Relaxed structures from a DFT study of the reaction Ti(CH3)2Cp2* → Ti(cyclo[CCHCHCHCH])(CH3)2(Cp)* + H* on Si-terminated C54-TiSi2(111) precovered with 17.6 Ti per nm²

They can include metastable forms and reference structures, such as a clean host or a free molecule. Learned potentials proposed many of the starting structures, and made any amorphous part.

A slab (Si64Ti64, net moment 6 μB), relaxed in rev-vdW-DF2 with the first 40 atoms held:
128
Lattice="13.9682 0 0 -5.9337 13.0041 0 0 0 27.5" pbc="T T F"
Si 10.981 0.555 6
Si 1.509 2.181 6
Si 6.006 3.806 6
Si 10.502 5.432 6
Si 1.03 7.057 6
Si 5.526 8.683 6
Si -3.946 10.308 6
Si 0.551 11.934 6
Si 8.08 1.548 6.934
Si -1.392 3.174 6.934
Si 3.104 4.799 6.934
Si 7.601 6.425 6.934
Si -1.871 8.05 6.934
Si 2.625 9.676 6.934
Si 7.122 11.301 6.934
Si -2.35 12.927 6.934
Ti 13.449 0.798 7.256
Ti 3.977 2.423 7.256
Ti 8.473 4.049 7.256
Ti -0.999 5.674 7.256
Ti 3.498 7.3 7.256
Ti 7.994 8.925 7.256
Ti -1.478 10.551 7.256
Ti 3.019 12.176 7.256
Ti 6.051 0.165 8.19
Ti 10.548 1.791 8.19
Ti 1.076 3.416 8.19
Ti 5.572 5.042 8.19
Ti 10.068 6.667 8.19
Ti 0.597 8.293 8.19
Ti 5.093 9.918 8.19
Ti -4.379 11.544 8.19
Si 1.948 1.04 8.512
Si 6.445 2.666 8.512
Si 10.941 4.291 8.512
Si 1.469 5.917 8.512
Si 5.965 7.542 8.512
Si -3.506 9.168 8.512
Si 0.99 10.793 8.512
Si 5.486 12.419 8.512
Si 8.507 0.409 9.432
Si 13.003 2.035 9.431
Si 3.531 3.66 9.431
Si 8.027 5.286 9.432
Si -1.444 6.912 9.432
Si 3.052 8.537 9.432
Si 7.548 10.162 9.432
Si -1.923 11.788 9.432
Si 4.345 1.246 9.719
Si 8.842 2.872 9.72
Si -0.63 4.497 9.719
Si 3.866 6.123 9.72
Si 8.362 7.749 9.72
Si -1.109 9.374 9.719
Si 3.387 10.999 9.72
Si 7.883 12.625 9.719
Si 10.888 0.68 10.729
Si 1.416 2.306 10.728
Si 5.913 3.931 10.729
Si 10.41 5.557 10.729
Si 0.937 7.182 10.728
Si 5.434 8.807 10.729
Si -4.038 10.434 10.729
Si 0.459 12.058 10.728
Ti 6.809 1.561 11.013
Ti 11.306 3.187 11.012
Ti 1.834 4.813 11.012
Ti 6.33 6.438 11.013
Ti -3.142 8.064 11.012
Ti 1.355 9.689 11.013
Ti 5.851 11.315 11.012
Ti -3.621 12.941 11.012
Ti 13.326 0.861 11.856
Ti 3.854 2.486 11.856
Ti 8.35 4.112 11.857
Ti -1.121 5.738 11.856
Ti 3.375 7.363 11.856
Ti 7.871 8.989 11.857
Ti -1.6 10.614 11.857
Ti 2.896 12.24 11.857
Si 4.844 0.081 12.352
Si 9.34 1.706 12.353
Si -0.132 3.332 12.351
Si 4.365 4.957 12.353
Si 8.86 6.582 12.352
Si -0.611 8.208 12.352
Si 3.885 9.833 12.353
Si 8.382 11.46 12.352
Si 1.7 1.391 13.29
Si 6.197 3.015 13.291
Si 10.695 4.641 13.29
Si 1.223 6.267 13.29
Si 5.718 7.891 13.291
Si -3.753 9.519 13.292
Si 0.743 11.143 13.291
Si 5.24 12.767 13.291
Ti 7.203 0.666 13.625
Ti 11.699 2.29 13.623
Ti 2.228 3.917 13.623
Ti 6.724 5.542 13.626
Ti -2.749 7.168 13.623
Ti 1.748 8.793 13.625
Ti 6.245 10.418 13.624
Ti -3.227 12.046 13.623
Ti 4.133 1.586 14.327
Ti 8.63 3.213 14.328
Ti -0.84 4.838 14.326
Ti 3.655 6.462 14.327
Ti 8.152 8.087 14.328
Ti -1.321 9.713 14.327
Ti 3.175 11.338 14.327
Ti 7.672 12.965 14.326
Ti 9.59 0.938 14.964
Ti 0.119 2.565 14.963
Ti 4.614 4.188 14.963
Ti 9.114 5.814 14.962
Ti -0.361 7.44 14.962
Ti 4.135 9.065 14.964
Ti 8.632 10.694 14.963
Ti -0.841 12.318 14.963
Ti 1.996 0.387 15.702
Ti 6.492 2.013 15.702
Ti 10.995 3.637 15.701
Ti 1.518 5.264 15.701
Ti 6.013 6.888 15.702
Ti -3.458 8.515 15.703
Ti 1.037 10.14 15.703
Ti 5.536 11.763 15.702
